Relaxed surfaces of HfTi2N2C (P-3m1)

Miller indices refer to the conventional cell with roughly a = 3.1 Å, c = 7.5 Å. A slab's termination, or an adsorbate's site, needn't be the most stable one. Unless it was free, the lattice is the bulk crystal's, which may come from another functional.

A (01-12) slab (4 C, 4 Hf, 8 N and 8 Ti atoms), relaxed in RPBE:
24
Lattice="3.1437 0 0 0 9.3422 0 0 0 21.7455" pbc="T T F"
N 1.572 1.574 7.523
N 1.572 7.786 7.505
C 1.572 4.7 7.564
Hf 0 9.317 7.596
Ti 0 3.244 7.716
Ti 0 6.197 7.726
N 0 3.187 9.711
N 0 9.335 9.69
Hf 1.572 1.587 9.799
Ti 1.572 4.772 9.799
C 0 6.269 9.765
Ti 1.572 7.747 9.837
Hf 0 3.173 11.947
Ti 0 6.355 11.908
Ti 0 9.331 11.947
N 1.572 1.573 12.034
C 1.572 7.833 11.98
N 1.572 4.767 12.056
Ti 1.572 1.516 14.029
Ti 1.572 7.905 14.02
Hf 1.572 4.785 14.15
C 0 0.06 14.182
N 0 3.186 14.222
N 0 6.317 14.241

A (01-12) slab with H added as an adsorbate (8 C, 1 H, 8 Hf, 16 N and 16 Ti atoms), relaxed in RPBE with the first 24 atoms held:
49
Lattice="6.2873 0 0 0 9.3422 0 0 0 21.7455" pbc="T T F"
N 1.572 1.574 6.273
N 4.716 1.574 6.273
C 1.572 4.7 6.314
C 4.716 4.7 6.314
N 1.572 7.786 6.255
N 4.716 7.786 6.255
Hf 0 9.317 6.346
Hf 3.144 9.317 6.346
Ti 0 3.244 6.466
Ti 3.144 3.244 6.466
Ti 0 6.197 6.476
Ti 3.144 6.197 6.476
N 0 9.335 8.44
N 3.144 9.335 8.44
Hf 1.572 1.587 8.549
Hf 4.716 1.587 8.549
N 0 3.187 8.461
N 3.144 3.187 8.461
Ti 1.572 4.772 8.549
Ti 4.716 4.772 8.549
C 0 6.269 8.515
C 3.144 6.269 8.515
Ti 1.572 7.747 8.587
Ti 4.716 7.747 8.587
Hf 0.022 3.202 10.715
Hf 3.121 3.202 10.715
Ti 0.029 6.322 10.676
Ti 3.114 6.322 10.676
C 1.572 7.823 10.732
C 4.716 7.822 10.726
Ti 0.004 9.321 10.694
Ti 3.14 9.321 10.694
N 1.572 1.574 10.788
N 4.716 1.576 10.782
N 1.572 4.757 10.768
N 4.716 4.762 10.818
Ti 1.572 1.507 12.784
Ti 4.716 1.508 12.771
Ti 1.572 7.88 12.771
Ti 4.716 7.887 12.755
C -0.001 0.046 12.913
C 3.144 0.046 12.913
N 3.151 3.159 12.944
N 6.28 3.159 12.944
Hf 4.716 4.779 12.919
N 3.145 6.309 12.954
N 6.286 6.309 12.954
Hf 1.572 4.758 13.191
H 1.572 4.731 15.091

A (01-12) slab with H added as an adsorbate (8 C, 1 H, 8 Hf, 16 N and 16 Ti atoms), relaxed in RPBE with the first 24 atoms held:
49
Lattice="6.2873 0 0 0 9.3422 0 0 0 21.7455" pbc="T T F"
N 1.572 1.574 6.273
N 4.716 1.574 6.273
C 1.572 4.7 6.314
C 4.716 4.7 6.314
N 1.572 7.786 6.255
N 4.716 7.786 6.255
Hf 0 9.317 6.346
Hf 3.144 9.317 6.346
Ti 0 3.244 6.466
Ti 3.144 3.244 6.466
Ti 0 6.197 6.476
Ti 3.144 6.197 6.476
N 0 9.335 8.44
N 3.144 9.335 8.44
Hf 1.572 1.587 8.549
Hf 4.716 1.587 8.549
N 0 3.187 8.461
N 3.144 3.187 8.461
Ti 1.572 4.772 8.549
Ti 4.716 4.772 8.549
C 0 6.269 8.515
C 3.144 6.269 8.515
Ti 1.572 7.747 8.587
Ti 4.716 7.747 8.587
Hf 0 3.199 10.715
Hf 3.144 3.207 10.728
Ti 0 6.344 10.693
Ti 3.144 6.317 10.673
C 1.576 7.826 10.722
C 4.712 7.826 10.722
Ti 0 9.327 10.68
Ti 3.144 9.32 10.692
N 1.574 1.575 10.777
N 4.713 1.575 10.777
N 1.576 4.76 10.865
N 4.712 4.76 10.865
Ti 1.559 1.504 12.768
Ti 4.728 1.504 12.768
N 0 6.381 12.825
Ti 1.569 7.888 12.752
Ti 4.718 7.888 12.752
C 0 0.04 12.907
C 3.144 0.049 12.905
N 0 3.058 12.861
N 3.144 3.185 12.995
N 3.144 6.291 13.038
Hf 1.527 4.771 13.068
Hf 4.76 4.771 13.068
H 0 4.744 14.632
